Relaxed structures: Fm-3m HfO2(111) on F-43m GaN(110)

5 cells of HfO2(111) on 4 of GaN(110), with [1-21] along [1-10]; the film is strained by +3.1% and +1.0% in the plane and −2.1% along its normal. The learned potential PET-MAD placed the film on the substrate, for up to three pairs of terminations. DFT then relaxed up to 6 Å on each side of the interface, with the rest of the substrate held and the rest of the film rigid, and the same atoms of each slab alone.

The strained slab of Fm-3m HfO2(111) alone (35 Hf and 70 O atoms), relaxed in r2SCAN+rVV10:
105
Lattice="-6.359 0 0 -3.1795 -8.993 0 0 0 32" pbc="T T F"
O -9.091 -7.744 6.745
O -6.084 -5.894 6.74
O -2.889 -4.172 6.744
O -5.908 -2.322 6.736
O -2.953 -0.544 6.715
Hf -4.995 -0.541 7.432
Hf -8.201 -5.932 7.469
Hf -5.033 -4.135 7.476
Hf -1.905 -2.337 7.548
Hf -5.073 -7.734 7.552
O -0.835 -0.539 8.143
O -7.037 -7.71 8.248
O -3.966 -5.991 8.179
O -7.133 -4.07 8.184
O -3.865 -2.365 8.248
O -5.074 -0.539 9.543
O -8.222 -5.91 9.569
O -5.038 -4.158 9.578
O -4.982 -7.751 9.653
O -1.81 -2.317 9.653
Hf -7.154 -7.734 10.332
Hf -3.955 -5.93 10.295
Hf -7.136 -4.137 10.299
Hf -3.973 -2.333 10.333
Hf -0.759 -0.539 10.285
O -2.865 -7.725 11.015
O -6.101 -5.939 10.999
O -2.917 -4.131 11.001
O -6.049 -2.344 11.015
O -2.956 -0.536 10.998
O -7.17 -7.732 12.48
O -3.99 -5.933 12.48
O -7.17 -4.135 12.48
O -3.99 -2.336 12.48
O -0.811 -0.537 12.48
Hf -2.925 -7.731 13.174
Hf -6.105 -5.932 13.174
Hf -2.925 -4.134 13.174
Hf -6.105 -2.335 13.174
Hf -2.925 -0.536 13.174
O -5.042 -7.732 13.867
O -8.222 -5.933 13.867
O -5.042 -4.135 13.867
O -1.863 -2.336 13.867
O -5.042 -0.537 13.867
O -2.93 -7.732 15.327
O -6.11 -5.933 15.327
O -2.93 -4.135 15.327
O -6.11 -2.336 15.327
O -2.93 -0.537 15.327
Hf -5.045 -7.731 16.02
Hf -8.224 -5.932 16.02
Hf -5.045 -4.134 16.02
Hf -1.865 -2.335 16.02
Hf -5.045 -0.536 16.02
O -7.162 -7.732 16.714
O -3.982 -5.933 16.714
O -7.162 -4.135 16.714
O -3.982 -2.336 16.714
O -0.803 -0.537 16.714
O -5.05 -7.732 18.174
O -8.229 -5.933 18.174
O -5.05 -4.135 18.174
O -1.87 -2.336 18.174
O -5.05 -0.537 18.174
Hf -7.165 -7.731 18.867
Hf -3.985 -5.932 18.867
Hf -7.165 -4.134 18.867
Hf -3.985 -2.335 18.867
Hf -0.806 -0.536 18.867
O -2.922 -7.732 19.56
O -6.102 -5.933 19.56
O -2.922 -4.135 19.56
O -6.102 -2.336 19.56
O -2.922 -0.537 19.56
O -7.188 -7.732 21.031
O -4.008 -5.934 21.031
O -7.188 -4.135 21.031
O -4.008 -2.337 21.031
O -0.829 -0.538 21.031
Hf -2.952 -7.734 21.726
Hf -6.132 -5.935 21.726
Hf -2.952 -4.136 21.726
Hf -6.132 -2.338 21.726
Hf -2.952 -0.539 21.726
O -5.067 -7.732 22.439
O -8.247 -5.934 22.439
O -5.067 -4.135 22.439
O -1.888 -2.337 22.439
O -5.067 -0.538 22.439
O -2.989 -7.733 23.838
O -6.169 -5.934 23.838
O -2.989 -4.136 23.838
O -6.169 -2.337 23.838
O -2.989 -0.538 23.838
Hf -5.035 -7.732 24.541
Hf -8.214 -5.933 24.541
Hf -5.035 -4.135 24.541
Hf -1.855 -2.336 24.541
Hf -5.035 -0.537 24.541
O -7.258 -7.732 25.304
O -4.078 -5.934 25.304
O -7.258 -4.135 25.304
O -4.078 -2.337 25.304
O -0.899 -0.538 25.304
